Relaxed structures from a DFT study of interstitial Ga in Ga2O3 (C2/m)

They can include metastable forms and reference structures, such as a clean host or a free molecule. Learned potentials proposed many of the starting structures, and made any amorphous part.

A periodic cell (Ga69O102, charge +3), relaxed in HSE06:
171
Lattice="-3.3664 -4.563 -11.2802 -1.3865 -12.168 5.6401 -10.8923 6.084 -5.6401" pbc="T T T"
Ga -13.552 1.492 -15.273
O -13.072 -4.586 -13.488
O -13.072 -1.537 -13.498
O -13.102 1.524 -13.494
Ga -10.194 -3.049 -12.927
Ga -10.203 -0.006 -12.943
O -9.218 -1.527 -12.652
O -9.203 -4.57 -12.641
Ga -13.425 -3.048 -12.355
Ga -13.454 -6.09 -12.335
Ga -13.411 -0.015 -12.34
Ga -7.312 -4.571 -12.233
O -11.542 -6.084 -11.558
O -5.409 -4.574 -11.646
O -11.547 -3.056 -11.647
O -11.547 0.01 -11.641
O -13.602 -7.586 -10.914
O -7.461 -6.09 -10.876
O -13.596 -4.594 -10.912
O -7.491 -3.066 -10.89
O -13.589 -1.536 -10.925
Ga -11.701 -7.655 -10.273
Ga -11.704 -4.516 -10.262
Ga -5.602 -3.083 -10.255
Ga -11.72 -10.654 -10.233
Ga -5.554 -6.104 -10.212
Ga -11.717 -1.507 -10.228
Ga -11.717 1.516 -10.218
O -9.824 -7.578 -9.862
O -3.649 -6.105 -9.911
O -9.821 -4.56 -9.858
O -9.81 -1.518 -9.893
O -9.806 1.537 -9.915
Ga -8.817 -9.105 -9.611
Ga -8.799 -6.07 -9.609
Ga -8.819 -3.03 -9.58
Ga -8.827 0.009 -9.61
O -12.068 -12.165 -9.073
O -12.058 -9.112 -9.075
O -5.907 -7.614 -9.054
O -5.911 -4.586 -9.059
O -12.056 -3.046 -9.074
O -5.958 -1.544 -9.146
O -12.074 0.006 -9.072
O -12.06 3.058 -9.084
O -12.074 -6.071 -8.856
O -8.352 -12.176 -7.851
O -8.29 -9.145 -7.862
Ga -13.607 -6.082 -7.761
O -8.433 -6.065 -7.816
O -8.269 -2.985 -7.83
O -8.346 0.016 -7.835
Ga -5.603 -1.593 -7.383
Ga -5.468 -10.656 -7.32
Ga -11.587 -9.144 -7.308
Ga -5.405 -7.62 -7.295
Ga -5.399 -4.576 -7.3
Ga -11.597 -3.005 -7.306
Ga -11.612 0.02 -7.297
Ga -11.609 3.057 -7.295
Ga -11.097 -6.064 -7.174
O -4.47 -12.177 -7.028
O -10.603 -10.654 -7.017
O -4.444 -9.157 -7.006
O -10.483 -7.71 -6.981
O -4.424 -6.095 -7.004
O -10.471 -4.421 -6.969
O -4.462 -3.004 -7.035
O -10.613 -1.496 -7.009
O -10.622 1.536 -7.016
O -10.609 4.577 -7.041
Ga -8.687 -10.649 -6.707
Ga -8.584 -7.645 -6.687
Ga -8.57 -4.499 -6.66
Ga -2.556 -3.07 -6.703
Ga -8.713 -1.494 -6.665
Ga -8.726 1.535 -6.682
Ga -8.707 -13.665 -6.639
O -12.744 -6.071 -6.113
O -6.806 -13.693 -6.017
O -6.799 -10.656 -6.021
O -12.959 -9.051 -6.033
O -6.764 -7.59 -6.009
O -6.743 -4.55 -5.995
O -6.792 -1.495 -5.972
O -6.814 1.518 -5.99
O -8.88 -12.171 -5.287
O -8.834 -9.131 -5.29
O -8.825 -6.065 -5.279
O -2.698 -4.543 -5.285
O -8.87 0.001 -5.261
O -8.855 3.033 -5.278
O -8.806 -3.001 -5.245
O -2.755 -1.553 -5.223
Ga -6.999 -12.17 -4.641
Ga -6.985 -9.105 -4.614
Ga -13.029 -7.627 -4.592
Ga -6.943 -6.077 -4.574
Ga -6.946 -3.033 -4.559
Ga -7.002 0.005 -4.619
Ga -6.973 3.06 -4.598
O -4.819 0.005 -4.398
O -5.085 -15.273 -4.303
O -5.089 -12.174 -4.317
O -5.087 -9.08 -4.301
O -11.143 -7.596 -4.281
O -5.033 -6.089 -4.268
O -11.145 -4.573 -4.276
O -5.034 -3.081 -4.259
O -11.198 -1.548 -4.278
O -11.192 1.503 -4.258
Ga -4.168 -13.74 -4.129
Ga -4.166 -10.611 -4.136
Ga -10.169 -9.13 -3.984
Ga -4.04 -7.601 -3.994
Ga -10.137 -6.086 -3.961
Ga -4.026 -4.597 -3.971
Ga -10.174 -3.043 -3.975
Ga -10.226 -0.022 -3.972
Ga -10.199 3.02 -3.984
Ga -4.073 -1.636 -3.797
O -7.357 -10.635 -3.504
O -7.311 -7.596 -3.434
O -7.292 -4.556 -3.425
O -7.18 -1.484 -3.415
O -7.186 1.5 -3.447
O -3.626 -13.715 -2.335
O -3.635 -10.623 -2.338
O -9.718 -9.129 -2.204
O -3.598 -7.617 -2.216
O -9.713 -6.086 -2.193
O -3.588 -4.561 -2.194
O -9.706 -3.036 -2.2
O -3.57 -1.533 -2.103
O -3.582 1.519 -2.116
Ga -6.992 -10.583 -1.743
Ga -6.84 -7.601 -1.661
Ga -6.828 -4.57 -1.654
O -6.028 -12.169 -1.563
Ga -6.838 -1.524 -1.608
O -5.869 -9.16 -1.403
O -5.843 -6.091 -1.368
O -11.995 -4.555 -1.401
O -5.85 -3.044 -1.34
Ga -3.963 -9.101 -1.067
Ga -10.078 -7.606 -1.051
Ga -3.934 -6.088 -1.053
Ga -10.074 -4.571 -1.067
Ga -3.937 -3.077 -0.978
O -2.076 -9.193 -0.399
O -8.183 -7.611 -0.361
O -2.058 -6.101 -0.362
O -8.183 -4.558 -0.363
O -2.041 -3.053 -0.339
Ga -4.878 -12.167 -0.216
O -4.105 -7.62 0.346
O -4.152 -10.604 0.407
O -10.235 -6.077 0.354
O -4.105 -4.561 0.375
Ga -2.139 -10.627 1.032
Ga -2.219 -7.599 1.043
Ga -2.209 -4.567 1.061
O -6.439 -9.071 1.363
O -6.444 -6.054 1.37
Ga -5.438 -7.552 1.657
Ga -5.472 -10.511 1.831
O -2.53 -12.164 2.132
O -2.562 -9.14 2.174
O -2.557 -6.096 2.193
Ga -2.098 -12.159 3.952
Ga -2.111 -9.124 3.954

A periodic cell (Ga69O102, charge +1), relaxed in HSE06:
171
Lattice="-3.3664 -4.563 -11.2802 -1.3865 -12.168 5.6401 -10.8923 6.084 -5.6401" pbc="T T T"
Ga -13.556 1.5 -15.265
O -13.073 -4.584 -13.495
O -13.089 -1.541 -13.489
O -13.119 1.47 -13.487
Ga -10.201 -3.045 -12.927
Ga -10.201 -0.004 -12.945
O -9.22 -4.568 -12.628
O -9.218 -1.524 -12.649
Ga -13.422 -3.055 -12.35
Ga -13.445 -6.089 -12.339
Ga -13.429 -0.026 -12.319
O -5.421 -4.578 -11.654
O -11.547 -3.048 -11.647
O -11.541 -0.001 -11.64
O -11.545 -6.083 -11.547
O -13.599 -7.594 -10.954
O -13.593 -4.58 -10.954
O -7.464 -6.092 -10.889
O -7.492 -3.069 -10.897
O -13.594 -1.534 -10.917
Ga -5.61 -3.083 -10.255
Ga -11.703 -10.663 -10.25
Ga -11.729 -7.639 -10.235
Ga -5.566 -6.101 -10.223
Ga -11.728 -4.532 -10.227
Ga -11.695 -1.499 -10.243
Ga -11.708 1.527 -10.226
O -9.826 -7.58 -9.868
O -3.665 -6.096 -9.909
O -9.824 -4.575 -9.863
O -9.784 -1.511 -9.905
O -9.789 1.522 -9.907
Ga -8.829 -9.116 -9.615
Ga -8.797 -6.079 -9.614
Ga -8.827 -3.041 -9.588
Ga -8.798 0.006 -9.604
O -12.07 -12.162 -9.072
O -11.974 -9.148 -9.094
O -5.911 -7.617 -9.065
O -5.923 -4.589 -9.062
O -11.973 -3.014 -9.094
O -5.956 -1.55 -9.138
O -12.054 0.011 -9.077
O -12.031 3.047 -9.074
O -12.162 -6.078 -8.852
O -14.244 -7.927 -8.122
O -8.348 -12.181 -7.854
O -8.29 -9.154 -7.865
O -8.393 -6.074 -7.83
O -8.278 -2.993 -7.837
O -8.335 0.012 -7.825
Ga -13.796 -6.086 -7.627
Ga -5.638 -1.602 -7.356
Ga -5.464 -10.659 -7.323
Ga -11.595 -9.144 -7.31
Ga -5.423 -7.625 -7.301
Ga -5.41 -4.578 -7.301
Ga -11.602 -3.017 -7.309
Ga -11.608 0.017 -7.302
Ga -11.6 3.056 -7.293
Ga -11.176 -6.073 -7.205
O -4.47 -12.174 -7
O -10.598 -10.656 -7.013
O -4.447 -9.154 -7.025
O -10.485 -7.706 -7.016
O -4.446 -6.104 -7.002
O -10.476 -4.443 -7.01
O -4.469 -3.008 -7.05
O -10.614 -1.499 -7.005
O -10.616 1.531 -7.004
O -10.609 4.577 -7.021
Ga -8.7 -13.674 -6.657
Ga -8.683 -10.658 -6.704
Ga -8.602 -7.642 -6.696
Ga -8.59 -4.514 -6.671
Ga -2.539 -3.07 -6.732
Ga -8.719 -1.502 -6.654
Ga -8.725 1.532 -6.662
O -6.799 -13.69 -6.013
O -6.79 -10.668 -6.017
O -12.934 -9.103 -6.007
O -6.779 -7.596 -6.016
O -12.627 -6.08 -6.013
O -6.76 -4.561 -6.001
O -6.841 -1.544 -5.95
O -6.855 1.564 -5.967
O -8.86 -12.173 -5.287
O -8.836 -9.136 -5.291
O -8.838 -6.075 -5.285
O -2.705 -4.564 -5.286
O -8.837 -3.026 -5.252
O -8.859 0.005 -5.261
O -8.875 3.059 -5.269
O -2.763 -1.619 -5.176
Ga -6.972 -12.174 -4.618
Ga -6.986 -9.106 -4.614
Ga -13.054 -7.615 -4.599
Ga -6.954 -6.074 -4.583
Ga -6.974 -3.031 -4.552
Ga -6.95 0.003 -4.596
Ga -6.988 3.055 -4.583
O -5.099 -15.279 -4.337
O -5.096 -9.069 -4.341
O -11.149 -7.615 -4.256
O -5.045 -6.078 -4.272
O -11.159 -4.56 -4.251
O -11.193 -1.528 -4.271
O -4.94 0.003 -4.346
O -11.192 1.51 -4.26
O -5.049 -12.173 -4.223
O -5.071 -3.072 -4.248
Ga -4.128 -13.768 -4.118
Ga -4.124 -10.58 -4.123
Ga -10.17 -9.136 -3.976
Ga -4.051 -7.594 -3.987
Ga -10.168 -6.086 -3.976
Ga -4.042 -4.572 -3.982
Ga -10.191 -3.037 -3.975
Ga -10.208 -0.009 -3.977
Ga -10.212 3.033 -3.975
Ga -4.101 -1.586 -3.862
O -7.351 -10.629 -3.497
O -7.315 -7.593 -3.437
O -7.315 -4.561 -3.428
O -7.246 -1.494 -3.397
O -7.247 1.508 -3.43
O -3.357 -10.329 -2.485
O -9.72 -9.132 -2.195
O -3.609 -7.559 -2.214
O -9.725 -6.086 -2.202
O -3.598 -4.547 -2.202
O -9.703 -3.03 -2.209
O -3.607 -1.528 -2.135
O -3.607 1.521 -2.141
Ga -7.022 -10.573 -1.716
Ga -6.835 -7.599 -1.665
Ga -6.843 -4.563 -1.66
Ga -6.85 -1.521 -1.605
O -6.22 -12.171 -1.405
O -5.867 -9.157 -1.42
O -5.855 -6.08 -1.375
O -11.989 -4.557 -1.395
O -5.863 -3.043 -1.339
Ga -3.937 -9.101 -1.099
Ga -10.067 -4.566 -1.07
Ga -10.081 -7.601 -1.048
Ga -3.944 -6.067 -1.047
Ga -3.944 -3.06 -1.007
Ga -3.951 -0.005 -0.991
Ga -4.615 -12.171 -0.513
O -2.05 -9.15 -0.374
O -8.184 -7.602 -0.367
O -2.053 -6.08 -0.364
O -8.187 -4.558 -0.37
O -2.045 -3.048 -0.35
O -4.1 -7.605 0.339
O -10.236 -6.075 0.36
O -4.112 -4.553 0.369
O -4.156 -10.547 0.456
Ga -2.169 -10.64 1.031
Ga -2.214 -7.607 1.033
Ga -2.211 -4.569 1.05
O -6.463 -9.086 1.377
O -6.423 -6.081 1.356
Ga -5.43 -7.589 1.649
Ga -5.492 -10.57 1.772
O -2.541 -12.167 2.163
O -2.536 -9.127 2.188
O -2.554 -6.096 2.19
Ga -2.096 -12.159 3.961
Ga -2.1 -9.126 3.961

A periodic cell (Ga69O102, charge +3), relaxed in DD-r2SCAN (26.5% exact exchange):
171
Lattice="-3.3153 -4.5262 -11.2031 -1.3831 -12.0698 5.6015 -10.7797 6.0349 -5.6015" pbc="T T T"
Ga -13.394 1.478 -15.17
O -12.919 -4.548 -13.397
O -12.918 -1.525 -13.408
O -12.948 1.513 -13.405
Ga -10.09 -0.007 -12.858
Ga -10.083 -3.025 -12.841
O -9.094 -4.534 -12.56
O -9.107 -1.515 -12.571
Ga -13.276 -3.022 -12.27
Ga -13.262 -0.014 -12.259
Ga -13.305 -6.039 -12.25
O -5.336 -4.537 -11.566
O -11.417 -3.03 -11.564
O -11.415 0.011 -11.56
O -11.413 -6.033 -11.477
O -13.446 -1.523 -10.857
O -13.459 -7.522 -10.84
O -7.375 -6.042 -10.81
O -13.453 -4.555 -10.838
O -7.406 -3.04 -10.824
Ga -11.595 -10.566 -10.166
Ga -11.576 -7.589 -10.201
Ga -11.578 -4.48 -10.19
Ga -5.536 -3.059 -10.19
Ga -11.59 -1.494 -10.161
Ga -11.591 1.507 -10.154
Ga -5.488 -6.054 -10.146
O -9.716 -7.515 -9.795
O -3.602 -6.056 -9.842
O -9.713 -4.52 -9.79
O -9.703 -1.503 -9.824
O -9.7 1.527 -9.847
Ga -8.713 -9.029 -9.548
Ga -8.695 -6.019 -9.546
Ga -8.714 -3.002 -9.516
Ga -8.722 0.012 -9.546
O -5.897 -1.531 -9.091
O -11.948 -12.065 -9.013
O -11.939 -9.036 -9.013
O -5.845 -7.553 -8.995
O -5.852 -4.549 -8.999
O -11.936 -3.019 -9.013
O -11.954 0.009 -9.014
O -11.941 3.035 -9.025
O -11.944 -6.02 -8.798
O -8.253 -12.079 -7.801
O -8.192 -9.071 -7.811
O -8.334 -6.014 -7.766
O -8.168 -2.957 -7.778
O -8.242 0.019 -7.784
Ga -13.466 -6.031 -7.714
Ga -5.409 -10.57 -7.275
Ga -11.472 -9.073 -7.26
Ga -5.341 -4.539 -7.253
Ga -11.481 -2.973 -7.258
Ga -5.55 -1.58 -7.34
Ga -11.495 0.024 -7.252
Ga -5.347 -7.558 -7.248
Ga -11.493 3.035 -7.249
Ga -10.979 -6.012 -7.121
O -4.414 -12.078 -6.984
O -10.489 -10.569 -6.975
O -4.389 -9.083 -6.962
O -4.369 -6.046 -6.963
O -4.411 -2.977 -6.993
O -10.498 -1.478 -6.966
O -10.507 1.527 -6.974
O -10.495 4.542 -6.998
O -10.374 -7.649 -6.94
O -10.361 -4.378 -6.928
Ga -8.593 -10.563 -6.663
Ga -2.523 -3.044 -6.661
Ga -8.612 -13.556 -6.598
Ga -8.492 -7.582 -6.645
Ga -8.477 -4.459 -6.617
Ga -8.617 -1.478 -6.618
Ga -8.63 1.523 -6.635
O -12.616 -6.02 -6.073
O -6.73 -13.583 -5.977
O -6.722 -10.568 -5.98
O -12.826 -8.979 -5.991
O -6.689 -7.525 -5.968
O -6.668 -4.512 -5.952
O -6.714 -1.481 -5.928
O -6.736 1.507 -5.946
O -8.792 -12.071 -5.259
O -8.747 -9.055 -5.262
O -8.741 -6.014 -5.252
O -2.669 -4.505 -5.257
O -8.718 -2.975 -5.214
O -2.722 -1.539 -5.195
O -8.777 0.004 -5.229
O -8.766 3.01 -5.248
Ga -6.929 -12.071 -4.613
Ga -6.915 -9.028 -4.588
Ga -12.904 -7.563 -4.566
Ga -6.919 0.007 -4.588
Ga -6.901 3.037 -4.568
Ga -6.873 -6.025 -4.548
Ga -6.874 -3.006 -4.531
O -4.771 0.006 -4.372
O -5.036 -15.153 -4.272
O -5.037 -12.075 -4.287
O -5.038 -9 -4.272
O -11.035 -7.533 -4.252
O -4.983 -6.038 -4.239
O -11.037 -4.536 -4.248
O -4.981 -3.054 -4.23
O -11.088 -1.536 -4.249
O -11.082 1.49 -4.228
Ga -4.126 -13.631 -4.103
Ga -4.124 -10.521 -4.11
Ga -10.063 -9.054 -3.959
Ga -3.991 -7.536 -3.969
Ga -10.093 2.995 -3.959
Ga -10.032 -6.036 -3.934
Ga -3.978 -4.559 -3.947
Ga -10.068 -3.019 -3.949
Ga -10.116 -0.022 -3.946
Ga -4.02 -1.621 -3.777
O -7.292 -10.547 -3.487
O -7.249 -7.532 -3.414
O -7.227 -4.517 -3.405
O -7.115 -1.471 -3.393
O -7.121 1.49 -3.424
O -3.59 -13.604 -2.32
O -3.599 -10.533 -2.323
O -9.614 -9.055 -2.192
O -3.555 -7.553 -2.204
O -9.61 -6.035 -2.18
O -3.544 -4.522 -2.182
O -9.604 -3.01 -2.185
O -3.524 -1.519 -2.094
O -3.536 1.505 -2.107
Ga -6.935 -10.495 -1.739
Ga -6.781 -7.537 -1.654
O -5.977 -12.07 -1.562
Ga -6.769 -4.531 -1.646
Ga -6.78 -1.511 -1.599
O -5.815 -9.085 -1.4
O -5.786 -6.04 -1.365
O -11.878 -4.516 -1.395
O -5.793 -3.018 -1.337
Ga -3.927 -9.025 -1.064
Ga -9.977 -4.532 -1.059
Ga -9.981 -7.544 -1.045
Ga -3.895 -6.036 -1.048
Ga -3.899 -3.05 -0.976
Ga -3.907 -0.008 -0.953
O -2.056 -9.115 -0.397
O -8.104 -7.547 -0.357
O -2.036 -6.05 -0.359
O -8.105 -4.518 -0.358
O -2.02 -3.028 -0.336
Ga -4.837 -12.068 -0.224
O -4.072 -7.557 0.336
O -10.143 -6.026 0.346
O -4.115 -10.518 0.396
O -4.071 -4.524 0.366
Ga -2.127 -10.541 1.019
Ga -2.202 -7.538 1.029
Ga -2.193 -4.53 1.049
O -6.383 -8.996 1.354
O -6.389 -6.002 1.361
Ga -5.385 -7.488 1.643
Ga -5.415 -10.424 1.812
O -2.521 -12.064 2.116
O -2.552 -9.066 2.156
O -2.546 -6.048 2.174
Ga -2.092 -12.059 3.921
Ga -2.104 -9.049 3.922

A periodic cell (Ga69O102, charge +1), relaxed in DD-r2SCAN (26.5% exact exchange):
171
Lattice="-3.3153 -4.5262 -11.2031 -1.3831 -12.0698 5.6015 -10.7797 6.0349 -5.6015" pbc="T T T"
Ga -13.394 1.488 -15.16
O -12.919 -4.546 -13.401
O -12.934 -1.527 -13.398
O -12.962 1.458 -13.396
Ga -10.086 -0.004 -12.858
Ga -10.086 -3.02 -12.841
O -9.105 -1.511 -12.567
O -9.108 -4.531 -12.547
Ga -13.293 -6.039 -12.253
Ga -13.271 -3.028 -12.264
Ga -13.278 -0.024 -12.236
O -5.346 -4.54 -11.573
O -11.414 -3.023 -11.564
O -11.408 0.001 -11.559
O -11.414 -6.033 -11.466
O -13.453 -7.532 -10.88
O -13.447 -4.541 -10.88
O -7.376 -6.042 -10.822
O -7.405 -3.043 -10.829
O -13.448 -1.521 -10.846
Ga -11.573 -10.576 -10.183
Ga -11.601 -7.574 -10.163
Ga -5.497 -6.049 -10.156
Ga -11.6 -4.495 -10.156
Ga -5.54 -3.058 -10.187
Ga -11.565 -1.484 -10.176
Ga -11.58 1.517 -10.16
O -9.715 -7.517 -9.8
O -3.615 -6.046 -9.839
O -9.713 -4.537 -9.795
O -9.673 -1.494 -9.836
O -9.68 1.512 -9.836
Ga -8.689 -6.028 -9.55
Ga -8.724 -9.041 -9.549
Ga -8.722 -3.014 -9.524
Ga -8.69 0.009 -9.538
O -5.892 -1.536 -9.079
O -11.947 -12.063 -9.011
O -11.845 -9.076 -9.035
O -5.847 -7.553 -9.004
O -5.86 -4.55 -9.001
O -11.844 -2.985 -9.034
O -11.932 0.013 -9.018
O -11.911 3.026 -9.014
O -12.034 -6.028 -8.796
O -14.078 -7.873 -8.072
O -8.246 -12.082 -7.8
O -8.19 -9.079 -7.812
O -8.293 -6.023 -7.778
O -8.177 -2.965 -7.785
O -8.232 0.014 -7.771
Ga -13.658 -6.035 -7.579
Ga -5.403 -10.572 -7.275
Ga -11.48 -9.071 -7.262
Ga -5.363 -7.562 -7.252
Ga -5.349 -4.539 -7.252
Ga -11.487 -2.989 -7.261
Ga -5.587 -1.592 -7.308
Ga -11.493 0.02 -7.255
Ga -11.057 -6.022 -7.159
Ga -11.483 3.033 -7.247
O -4.413 -12.075 -6.954
O -10.483 -10.57 -6.968
O -4.39 -9.08 -6.979
O -10.374 -7.645 -6.973
O -4.389 -6.053 -6.958
O -10.365 -4.403 -6.968
O -4.413 -2.98 -7.007
O -10.501 -1.484 -6.96
O -10.503 1.521 -6.961
O -10.494 4.542 -6.978
Ga -8.588 -10.571 -6.657
Ga -8.509 -7.579 -6.651
Ga -2.502 -3.043 -6.688
Ga -8.604 -13.564 -6.612
Ga -8.496 -4.475 -6.626
Ga -8.626 -1.488 -6.607
Ga -8.632 1.521 -6.614
O -6.719 -13.578 -5.968
O -6.71 -10.58 -5.972
O -12.799 -9.03 -5.963
O -6.702 -7.531 -5.973
O -12.496 -6.03 -5.975
O -6.682 -4.523 -5.958
O -6.767 -1.533 -5.904
O -6.78 1.555 -5.92
O -8.768 -12.072 -5.255
O -8.746 -9.06 -5.26
O -8.751 -6.024 -5.255
O -2.673 -4.525 -5.256
O -8.749 -3.002 -5.221
O -2.731 -1.601 -5.151
O -8.77 0.007 -5.228
O -8.786 3.037 -5.238
Ga -6.898 -12.074 -4.586
Ga -6.913 -9.03 -4.585
Ga -12.927 -7.551 -4.574
Ga -6.881 -6.024 -4.555
Ga -6.877 0.005 -4.564
Ga -6.916 3.031 -4.552
Ga -6.902 -3.005 -4.522
O -5.046 -15.157 -4.304
O -5.042 -8.991 -4.308
O -4.895 0.004 -4.306
O -4.994 -12.073 -4.187
O -11.039 -7.552 -4.226
O -4.991 -6.027 -4.241
O -11.05 -4.523 -4.221
O -5.017 -3.046 -4.217
O -11.082 -1.515 -4.238
O -11.082 1.499 -4.228
Ga -4.079 -13.658 -4.089
Ga -4.076 -10.49 -4.094
Ga -10.062 -9.06 -3.95
Ga -3.998 -7.529 -3.959
Ga -3.99 -4.534 -3.956
Ga -10.062 -6.035 -3.949
Ga -10.085 -3.013 -3.947
Ga -10.1 -0.008 -3.948
Ga -10.104 3.01 -3.947
Ga -4.05 -1.571 -3.84
O -7.283 -10.541 -3.475
O -7.248 -7.531 -3.415
O -7.247 -4.525 -3.407
O -7.183 -1.482 -3.373
O -7.185 1.498 -3.405
O -3.303 -10.233 -2.473
O -9.615 -9.058 -2.182
O -3.561 -7.494 -2.199
O -9.621 -6.036 -2.188
O -3.551 -4.509 -2.188
O -9.601 -3.005 -2.194
O -3.557 -1.514 -2.126
O -3.557 1.509 -2.13
Ga -6.967 -10.483 -1.706
Ga -6.771 -7.537 -1.655
Ga -6.779 -4.524 -1.651
Ga -6.79 -1.508 -1.595
O -6.182 -12.071 -1.384
O -5.807 -9.084 -1.415
O -5.794 -6.029 -1.37
O -11.871 -4.519 -1.388
O -5.802 -3.016 -1.335
Ga -3.896 -9.026 -1.094
Ga -9.968 -4.529 -1.062
Ga -9.981 -7.538 -1.041
Ga -3.903 -6.016 -1.039
Ga -3.902 -3.032 -1.003
Ga -3.909 -0.005 -0.99
Ga -4.577 -12.071 -0.53
O -2.027 -9.074 -0.368
O -8.102 -7.54 -0.364
O -2.03 -6.03 -0.358
O -8.105 -4.52 -0.366
O -2.022 -3.022 -0.345
O -4.064 -7.545 0.332
O -4.12 -10.466 0.443
O -10.141 -6.024 0.353
O -4.075 -4.515 0.363
Ga -2.155 -10.554 1.018
Ga -2.196 -7.545 1.024
Ga -2.194 -4.531 1.042
O -6.363 -6.032 1.347
O -6.405 -9.012 1.37
Ga -5.374 -7.528 1.638
Ga -5.437 -10.486 1.756
O -2.529 -12.067 2.145
O -2.525 -9.054 2.172
O -2.541 -6.047 2.174
Ga -2.088 -12.059 3.93
Ga -2.091 -9.051 3.931

A periodic cell (Ga69O102, charge +3), relaxed in r2SCAN:
171
Lattice="-3.3555 -4.5596 -11.2827 -1.3864 -12.1589 5.6413 -10.8701 6.0794 -5.6413" pbc="T T T"
Ga -13.516 1.49 -15.275
O -13.026 -4.581 -13.493
O -13.026 -1.535 -13.503
O -13.056 1.525 -13.499
Ga -10.184 -0.006 -12.952
Ga -10.177 -3.047 -12.934
O -9.178 -4.567 -12.658
O -9.193 -1.526 -12.663
Ga -13.394 -3.044 -12.359
Ga -13.423 -6.084 -12.34
Ga -13.381 -0.013 -12.346
O -11.515 -6.077 -11.558
O -5.392 -4.571 -11.645
O -11.519 -3.051 -11.644
O -11.517 0.011 -11.641
O -13.577 -7.578 -10.922
O -7.447 -6.086 -10.89
O -13.57 -4.588 -10.92
O -7.478 -3.061 -10.903
O -13.564 -1.534 -10.937
Ga -11.678 -7.644 -10.271
Ga -11.68 -4.514 -10.261
Ga -5.592 -3.08 -10.261
Ga -11.697 -10.644 -10.239
Ga -5.543 -6.098 -10.217
Ga -11.692 -1.505 -10.233
Ga -11.693 1.519 -10.226
O -9.803 -7.571 -9.863
O -3.642 -6.1 -9.91
O -9.8 -4.553 -9.861
O -9.79 -1.514 -9.893
O -9.787 1.538 -9.915
Ga -8.792 -9.096 -9.613
Ga -8.775 -6.064 -9.613
Ga -8.794 -3.025 -9.582
Ga -8.802 0.012 -9.611
O -5.963 -1.541 -9.154
O -12.061 -12.154 -9.078
O -12.052 -9.104 -9.079
O -5.911 -7.608 -9.059
O -5.919 -4.582 -9.064
O -12.049 -3.041 -9.078
O -12.067 0.009 -9.079
O -12.054 3.058 -9.09
O -12.052 -6.066 -8.865
O -8.317 -12.168 -7.855
O -8.255 -9.137 -7.866
Ga -13.585 -6.076 -7.761
O -8.401 -6.058 -7.822
O -8.232 -2.98 -7.834
O -8.308 0.018 -7.838
Ga -5.602 -1.593 -7.392
Ga -5.46 -10.648 -7.328
Ga -11.572 -9.14 -7.314
Ga -5.398 -7.614 -7.303
Ga -5.393 -4.573 -7.308
Ga -11.581 -2.996 -7.312
Ga -11.594 0.024 -7.307
Ga -11.592 3.057 -7.303
Ga -11.073 -6.057 -7.176
O -4.457 -12.167 -7.037
O -10.58 -10.646 -7.026
O -4.431 -9.15 -7.014
O -10.463 -7.707 -6.991
O -4.412 -6.09 -7.014
O -10.45 -4.411 -6.98
O -4.455 -3.001 -7.044
O -10.589 -1.49 -7.018
O -10.598 1.538 -7.026
O -10.585 4.575 -7.05
Ga -8.668 -10.64 -6.711
Ga -8.566 -7.637 -6.693
Ga -8.551 -4.493 -6.664
Ga -2.553 -3.066 -6.707
Ga -8.693 -1.49 -6.666
Ga -8.706 1.534 -6.683
Ga -8.687 -13.656 -6.645
O -12.72 -6.066 -6.109
O -6.789 -13.683 -6.016
O -6.781 -10.645 -6.019
O -12.932 -9.047 -6.031
O -6.747 -7.581 -6.008
O -6.726 -4.546 -5.992
O -6.774 -1.494 -5.968
O -6.795 1.519 -5.986
O -8.866 -12.159 -5.297
O -8.821 -9.122 -5.301
O -8.814 -6.059 -5.292
O -2.697 -4.54 -5.296
O -8.793 -2.998 -5.254
O -8.852 0.004 -5.27
O -8.841 3.033 -5.287
O -2.75 -1.553 -5.234
Ga -6.988 -12.159 -4.645
Ga -6.974 -9.095 -4.619
Ga -13.009 -7.617 -4.597
Ga -6.931 -6.07 -4.579
Ga -6.933 -3.029 -4.562
Ga -6.979 0.007 -4.618
Ga -6.961 3.059 -4.6
O -4.818 0.006 -4.403
O -5.08 -15.264 -4.3
O -5.082 -12.164 -4.317
O -5.081 -9.068 -4.298
O -11.126 -7.589 -4.28
O -5.026 -6.083 -4.266
O -11.128 -4.569 -4.276
O -5.025 -3.078 -4.26
O -11.178 -1.546 -4.277
O -11.173 1.502 -4.256
Ga -4.161 -13.73 -4.132
Ga -4.159 -10.6 -4.139
Ga -10.146 -9.121 -3.984
Ga -4.026 -7.592 -3.994
Ga -10.114 -6.08 -3.961
Ga -4.013 -4.592 -3.971
Ga -10.151 -3.041 -3.975
Ga -10.2 -0.021 -3.972
Ga -10.176 3.019 -3.984
Ga -4.058 -1.633 -3.8
O -7.362 -10.625 -3.51
O -7.318 -7.588 -3.439
O -7.297 -4.551 -3.429
O -7.184 -1.483 -3.417
O -7.191 1.502 -3.449
O -3.619 -13.709 -2.336
O -3.628 -10.607 -2.34
O -9.683 -9.122 -2.206
O -3.575 -7.609 -2.218
O -9.678 -6.08 -2.195
O -3.564 -4.556 -2.196
O -9.671 -3.032 -2.202
O -3.541 -1.53 -2.108
O -3.554 1.517 -2.122
Ga -6.99 -10.571 -1.751
Ga -6.835 -7.592 -1.668
Ga -6.822 -4.564 -1.66
O -6.021 -12.159 -1.584
Ga -6.833 -1.522 -1.613
O -5.861 -9.15 -1.411
O -5.833 -6.084 -1.376
O -11.971 -4.549 -1.406
O -5.838 -3.04 -1.35
Ga -3.959 -9.092 -1.07
Ga -10.06 -7.599 -1.054
Ga -3.927 -6.081 -1.055
Ga -10.055 -4.565 -1.068
Ga -3.929 -3.073 -0.983
Ga -3.938 -0.008 -0.96
O -2.072 -9.181 -0.396
O -8.167 -7.602 -0.358
O -2.052 -6.094 -0.359
O -8.167 -4.552 -0.359
O -2.035 -3.05 -0.336
Ga -4.877 -12.157 -0.23
O -4.103 -7.612 0.338
O -10.221 -6.07 0.346
O -4.147 -10.593 0.398
O -4.102 -4.558 0.367
Ga -2.142 -10.62 1.029
Ga -2.217 -7.595 1.038
Ga -2.208 -4.564 1.058
O -6.431 -9.062 1.364
O -6.436 -6.047 1.374
Ga -5.424 -7.544 1.658
Ga -5.457 -10.501 1.829
O -2.546 -12.153 2.131
O -2.578 -9.133 2.171
O -2.572 -6.092 2.19
Ga -2.102 -12.148 3.948
Ga -2.114 -9.116 3.948
